Relaxed structures from a DFT study of these cases:
- bulk wurtzite Al0.67Sc0.33N; ordered alloy with zigzag chains of the rarer cation, stress-free
- bulk cubic perovskite SrMoO3; stress-free
- a shorted capacitor of wurtzite Al0.67Sc0.33N (0001) between MoO2-ended SrMoO3(001) electrodes; 8 cation planes thick, ordered alloy with zigzag chains of the rarer cation, cubic perovskite SrMoO3 strained to fit the film, single domain

They can include metastable forms, forms that only their symmetry keeps from distorting, and reference structures, such as a clean host or a free molecule. Many lattices were held, and may come from another functional. Learned potentials proposed many of the starting structures, and made any amorphous part.

An electrode's bulk crystal (SrMoO3), relaxed in r2SCAN+rVV10 with the lattice free:
{"group": "Pm-3m", "cell": {"a": 3.982}, "sites": [["Mo", "1b", 0.5, 0.5, 0.5], ["O", "3c", 0, 0.5, 0.5], ["Sr", "1a", 0, 0, 0]]}

A periodic stack of film and electrode (48 Al, 20 Mo, 72 N, 55 O, 24 Sc and 15 Sr atoms), relaxed in r2SCAN+rVV10 with its third lattice vector free:
234
Lattice="5.6364 0 0 -2.8182 14.7152 0 1.3165 4.819 33.5331" pbc="T T T"
Al 0.044 6.572 0.015
N 1.983 9.729 0.024
Al -0.101 13.074 0.006
Al 0.023 3.278 0.145
N -0.776 4.94 0.087
Al 2.802 11.393 0.153
N 3.02 7.878 1.828
N 2.892 1.724 1.864
N 0.21 6.811 1.863
N 0.03 13.079 1.9
N 2.629 14.718 1.871
N 0.085 3.076 2.001
N 2.798 11.608 2.022
N 2.673 4.848 2.129
Sc 1.933 9.712 2.247
N -0.177 9.849 2.182
Sc 4.794 4.965 2.283
Al -0.994 11.545 2.393
Sc -0.976 14.758 2.449
Al 4.66 1.637 2.468
Al 1.877 3.189 2.492
Al 1.932 6.546 2.482
Al -0.909 8.143 2.482
Al 1.806 13.094 2.47
N -1.044 11.651 4.328
N 4.6 1.729 4.36
N 1.809 3.088 4.375
N 1.814 6.682 4.361
N -1.018 8.015 4.363
N 1.762 13.005 4.365
N 4.868 4.901 4.599
N 2.023 9.799 4.612
N -0.853 14.738 4.624
Sc -0.078 9.845 4.706
Sc 2.775 4.889 4.778
Al 0.02 3.202 4.903
Al 0.038 6.59 4.939
Al 2.847 8.121 4.942
Al 2.811 11.512 4.865
Al -0.016 13.058 4.941
Al 2.834 1.675 4.976
Sc 2.72 14.716 4.978
N 0.105 3.092 6.807
N 0.113 6.701 6.824
N 2.925 8.013 6.829
N 2.891 11.616 6.784
N 0.077 12.952 6.83
N 2.927 1.78 6.857
N 2.683 4.895 6.999
N -0.158 9.826 7.021
N 2.666 14.715 7.135
Sc 4.778 4.904 7.211
Sc 1.935 9.806 7.174
Sc -0.862 14.727 7.319
Al 4.691 1.704 7.446
Al 1.874 3.235 7.392
Al 1.886 6.571 7.386
Al -0.937 8.135 7.382
Al -0.974 11.496 7.359
Al 1.847 13.014 7.411
N 4.616 1.803 9.331
N 1.802 3.142 9.283
N 1.815 6.665 9.276
N 4.627 8.024 9.286
N -1.058 11.607 9.253
N 1.761 12.916 9.287
N 4.864 4.908 9.421
N 2.015 9.789 9.485
N -0.802 14.738 9.531
Sc 2.805 4.908 9.741
Sc -0.074 9.823 9.68
Sc 2.727 14.704 9.717
Al 0.034 6.565 9.828
Al 2.84 8.114 9.83
Al 2.811 11.474 9.819
Al -0.014 13.03 9.836
Al 2.83 1.714 9.872
Al 5.668 3.262 9.857
N 5.749 3.166 11.743
N 0.115 6.658 11.721
N 2.914 7.998 11.734
N 2.879 11.583 11.699
N 0.057 12.937 11.709
N 2.908 1.819 11.763
N 2.746 4.909 11.983
N -0.172 9.83 11.975
N 2.643 14.698 11.984
Sc 1.951 9.788 12.123
Sc -0.867 14.733 12.136
Al 1.879 3.265 12.347
Sc 4.812 4.917 12.321
Al 1.88 6.56 12.328
Al 4.698 8.094 12.274
Al -1.003 11.535 12.289
Al 1.817 12.982 12.288
Al 1.88 16.44 12.289
N 1.788 3.176 14.238
N 1.784 6.647 14.225
N 4.629 7.983 14.16
N -1.115 11.7 14.179
N 1.704 12.826 14.18
N 1.815 16.544 14.17
N 2.022 9.762 14.361
Sc -0.112 9.866 14.425
Sc 2.705 14.659 14.431
N -0.796 14.768 14.365
N 4.921 4.909 14.638
Sc 2.81 4.914 14.745
Al 2.852 8.093 14.69
Al 0.037 16.439 14.693
Al 2.789 11.435 14.785
Al -0.031 13.092 14.786
Al 5.677 3.177 14.913
Al 0.04 6.641 14.91
N -0.273 9.999 16.492
N 2.545 14.529 16.497
N 2.918 7.981 16.557
N 0.102 16.551 16.559
N 5.79 2.86 16.84
N 0.153 6.954 16.842
N 2.851 11.445 16.756
N 0.03 13.085 16.754
N 2.728 4.912 16.925
Sc 1.69 9.623 16.891
Sc -1.127 14.913 16.894
Al 4.533 8.498 17.142
Al 1.714 16.031 17.143
Al 1.959 3.216 17.207
Al 1.958 6.605 17.215
Al -0.941 11.561 17.171
Al 1.873 12.968 17.167
Sc 4.923 4.908 17.359
O 4.203 9.081 18.94
O 1.391 15.454 18.948
O 1.444 9.388 19.017
Mo 2.914 10.773 19.036
O -0.998 11.968 19.008
O 1.805 12.554 19.009
Mo 0.104 13.769 19.031
O -1.374 15.143 19.031
O 1.816 3.347 19.059
O 1.823 6.472 19.071
Mo 0.248 7.781 19.101
Mo 3.064 16.754 19.097
O 4.624 3.57 19.243
Mo 3.095 4.905 19.168
O 4.635 6.238 19.265
Sr 3.062 7.9 21.004
O 2.957 10.622 21.037
Sr 0.156 10.74 21.014
Sr 2.955 13.827 21.032
O 0.182 13.916 21.04
Sr 0.243 16.63 21.016
O 3.067 4.872 21.115
O 0.172 8.068 21.087
O 2.989 16.524 21.095
Sr 5.838 4.886 21.183
O 1.597 6.386 22.947
O 1.561 12.269 22.896
O 4.381 12.272 22.868
O 1.601 3.434 23.013
Mo 3.014 4.914 23.034
O 4.429 6.393 22.995
Mo 0.195 7.862 23.038
Mo 2.996 10.817 22.995
Mo 0.159 13.727 23.009
O 4.437 3.441 23.058
O 1.605 9.336 23.133
O 4.424 9.343 23.134
O -1.221 15.195 23.087
O 1.599 15.199 23.148
Mo 3.022 16.672 23.063
Sr 5.827 4.921 25.021
O 2.968 4.965 24.981
O 0.223 7.735 24.978
Sr 3.022 7.874 24.995
Sr 0.191 10.795 24.983
O 3.004 10.98 24.959
O 0.141 13.591 24.972
Sr 2.974 13.75 25.027
Sr 0.193 16.644 25.036
O 3.063 16.714 24.99
O 1.613 9.32 26.811
O 4.445 9.332 26.774
O 1.583 15.211 26.801
O 1.61 18.17 26.846
Mo 3.008 4.889 26.936
O 4.422 6.38 26.945
Mo 5.843 7.849 26.946
Mo 3.012 10.804 26.948
O 4.386 15.196 26.92
O -1.218 18.152 26.942
O 1.593 6.376 26.992
O 1.586 12.243 27.027
Mo 0.167 13.718 26.968
Mo 2.993 16.694 26.952
O 4.408 12.264 27.064
O 3.03 4.91 28.848
Sr 5.834 4.915 28.895
Sr 3.044 7.797 28.943
O 5.831 8.012 28.9
O 3.067 10.434 28.868
Sr 0.141 10.632 28.883
O 0.296 13.978 28.891
O 2.892 16.722 28.884
Sr 2.999 13.911 29.027
Sr 0.189 16.545 29.167
O 1.612 12.073 30.388
O 4.416 12.345 30.351
O 4.454 6.366 30.608
O 1.535 18.15 30.617
O 1.695 6.402 30.655
Mo 3.081 5.02 30.812
O 4.068 15.514 30.813
O -1.237 18.382 30.76
Mo 5.915 7.772 30.934
Mo 2.93 10.531 30.87
Mo 0.307 13.298 30.896
N 1.673 9.231 30.997
Mo 3.087 17.04 31.021
O 4.483 9.29 31.091
O 1.284 14.89 31.097
N 3.099 11.363 32.78
N 0.256 12.821 32.781
N 3.302 4.885 32.938
N 5.871 6.821 32.881
N 3.013 17.612 32.931
O 3.06 7.896 33.226
Sc 6.815 4.844 33.258
N 0.218 16.436 33.267
Sc 4.195 9.601 33.365
Sc 1.261 14.745 33.358
Al 4.126 6.502 33.517
Al 4.083 12.875 33.506
